Relaxed structures from a DFT study of these cases:
- bulk polar (Pca21) Hf0.5Zr0.5O2; ordered alloy, stress-free
- bulk CsCl-type RhAl; stress-free
- a shorted capacitor of polar (Pca21) Hf0.5Zr0.5O2 (001) between RhAl(110) electrodes; 8 cation planes thick, ordered alloy, CsCl-type RhAl strained to fit the film, abrupt single-domain model

They can include metastable forms, forms that only their symmetry keeps from distorting, and reference structures, such as a clean host or a free molecule. Many lattices were held, and may come from another functional. Learned potentials proposed many of the starting structures, and made any amorphous part.

A periodic stack of film and electrode (30 Al, 24 Hf, 96 O, 30 Rh and 24 Zr atoms), relaxed in r2SCAN+rVV10 with its third lattice vector free:
204
Lattice="5.2453 0 0 0.0046 15.1053 0 -1.8682 -0.9312 31.1584" pbc="T T T"
Zr 2.465 2.571 0.037
Zr 2.329 12.747 0.004
Hf 5.088 15.024 0.161
O 0.704 6.524 0.566
O 3.283 10.999 0.586
O 0.689 11.623 0.735
O 3.368 0.857 0.789
O 3.426 5.932 0.77
O 0.773 1.509 0.885
O 1.316 8.979 0.929
O 3.966 8.575 0.999
O 3.965 13.57 1.227
O 4.027 3.481 1.287
O 1.361 3.964 1.265
O 1.344 14.025 1.319
Hf 0.07 7.556 2.353
Zr 2.666 9.964 2.376
Zr 2.779 4.905 2.544
Hf 0.102 12.637 2.543
Hf 0.165 2.568 2.59
Zr 2.765 15.019 2.583
O 1.847 6.633 3.085
O 4.446 10.932 3.129
O 4.522 5.932 3.237
O 1.85 11.63 3.193
O 4.544 0.858 3.271
O 1.919 1.605 3.286
O 3.747 8.582 3.603
O 1.095 8.955 3.589
O 3.841 3.541 3.802
O 1.201 3.962 3.801
O 3.813 13.598 3.784
O 1.169 13.994 3.805
Zr 2.394 7.588 4.944
Hf -0.24 9.931 4.938
Hf -0.214 -0.144 5.085
Zr 2.424 2.566 5.104
Hf -0.21 4.904 5.06
Zr 2.39 12.621 5.058
O 3.262 0.819 5.734
O 0.629 1.578 5.746
O 3.245 5.88 5.663
O 0.651 6.615 5.697
O 3.267 10.895 5.662
O 0.611 11.624 5.696
O 3.979 8.554 6.2
O 1.335 8.979 6.197
O 3.979 3.542 6.314
O 1.327 3.945 6.307
O 3.965 13.577 6.317
O 1.326 13.991 6.323
Hf 0.124 7.624 7.506
Zr 2.74 9.946 7.516
Zr 2.745 -0.143 7.599
Hf 0.117 2.56 7.577
Zr 2.736 4.93 7.568
Hf 0.12 12.628 7.574
O 4.523 0.835 8.246
O 1.904 1.611 8.193
O 4.53 5.909 8.197
O 1.877 6.655 8.209
O 4.509 10.916 8.223
O 1.894 11.666 8.2
O 3.818 3.544 8.809
O 1.179 3.948 8.795
O 3.816 8.567 8.774
O 1.169 8.99 8.786
O 3.828 13.577 8.848
O 1.177 14.003 8.848
Hf -0.203 4.907 10.047
Hf -0.241 -0.161 10.116
Zr 2.415 2.533 10.071
Zr 2.401 7.626 10.07
Hf -0.228 9.946 10.067
Zr 2.386 12.632 10.121
O 3.221 0.783 10.7
O 0.59 1.599 10.674
O 3.259 5.878 10.673
O 3.242 10.884 10.721
O 0.606 11.663 10.746
O 0.643 6.615 10.779
O 3.984 3.543 11.309
O 1.328 3.934 11.273
O 3.972 8.563 11.337
O 1.327 8.997 11.352
O 3.938 13.563 11.391
O 1.3 14.02 11.387
Hf 0.118 2.511 12.544
Zr 2.722 4.92 12.511
Hf 0.144 7.646 12.597
Zr 2.755 10 12.626
Hf 0.131 12.663 12.649
Zr 2.752 -0.145 12.665
O -0.667 0.744 13.126
O 1.945 1.658 13.073
O 1.925 6.673 13.246
O -0.67 10.887 13.231
O 1.933 11.75 13.196
O -0.753 5.932 13.255
O 1.178 3.955 13.736
O 3.785 3.549 13.804
O 3.872 8.568 13.89
O 1.203 9.024 13.929
O 3.871 13.544 13.964
O 1.199 14.04 13.951
Hf -0.222 4.833 14.962
Zr 2.348 2.532 15.059
Zr 2.419 7.671 15.094
Hf -0.262 -0.128 15.167
Hf -0.266 10.019 15.153
Zr 2.368 12.681 15.209
O 3.107 0.676 15.408
O 0.447 1.736 15.371
O 0.778 6.533 15.626
O 3.115 10.832 15.557
O 0.525 11.776 15.668
O 3.557 6.087 16.049
O 1.312 4.079 16.196
O 3.972 3.559 16.299
O 3.852 8.607 16.462
O 1.182 8.847 16.529
O 3.785 13.613 16.606
O 1.205 14.1 16.556
Hf -0.116 7.253 17.249
O 2.107 2.09 17.339
Hf 0.165 2.692 17.453
Zr 2.656 0.18 17.551
Zr 2.765 4.731 17.635
Zr 2.663 9.917 17.678
Hf 0.037 12.669 17.689
O -0.578 0.815 17.751
O -0.85 10.904 17.952
O 1.723 11.615 18.086
O 3.922 6.231 18.609
Rh 0.72 5.372 19.127
Al -0.374 0.863 19.709
Rh -0.975 3.285 19.964
Al 2.836 6.415 20.034
Al 1.531 11.373 19.99
Al 1.722 3.414 20.147
Al -0.303 8.923 20.106
Rh 2.318 8.885 20.123
Rh 2.28 0.954 20.204
Rh -1.133 11.324 20.151
Rh 0.574 13.712 20.204
Al 3.219 13.719 20.21
O 0.192 6.351 21.172
Al -0.268 4.807 22.018
Al 3.276 2.357 22.138
Al 1.353 7.438 22.127
Al 1.459 -0.13 22.235
Rh 0.631 2.374 22.23
Rh 2.444 4.878 22.17
Rh 3.91 7.498 22.204
Rh 0.578 9.958 22.215
Al 3.21 9.995 22.173
Rh 2.355 12.447 22.244
Al -0.28 12.455 22.197
Rh -1.131 -0.11 22.259
Rh -1.161 3.666 24.244
Al 1.443 3.667 24.243
Rh 0.572 6.185 24.247
Al 3.193 6.169 24.235
Al -0.29 8.68 24.244
Rh 2.324 8.702 24.246
Al -0.29 1.171 24.297
Rh 2.345 1.154 24.263
Rh -1.139 11.176 24.28
Al 1.48 11.175 24.276
Rh 0.597 13.673 24.25
Al 3.236 13.736 24.272
Al 1.432 -0.184 26.195
Rh -1.176 -0.108 26.332
Al 3.183 2.446 26.345
Rh 0.539 2.452 26.342
Al -0.272 4.969 26.313
Rh 2.327 4.969 26.293
Rh -1.144 7.439 26.298
Al 1.505 7.443 26.338
Rh 0.653 9.887 26.317
Al -0.288 12.402 26.301
Rh 2.379 12.404 26.327
Al 3.269 9.897 26.381
Rh 2.054 1.033 28.082
Rh 0.608 13.658 28.127
Rh -1.219 3.9 28.293
Al 1.393 3.798 28.429
Rh 0.651 6.296 28.445
Rh -0.925 11.069 28.386
Al 1.639 11.091 28.404
Al 3.243 6.246 28.488
Al -0.178 8.665 28.462
Rh 2.465 8.682 28.521
Al 3.248 13.413 28.518
Al -0.872 1.193 28.632
O 3.193 -0.135 29.462
O 0.506 0.506 29.475
O 1.771 12.539 29.636
O -1.043 2.458 29.964
O 1.561 3.088 30.047
O -0.998 12.754 29.999
Hf 3.194 3.821 31.128
Zr 0.561 6.496 31.094
Hf 3.09 9.132 31.106
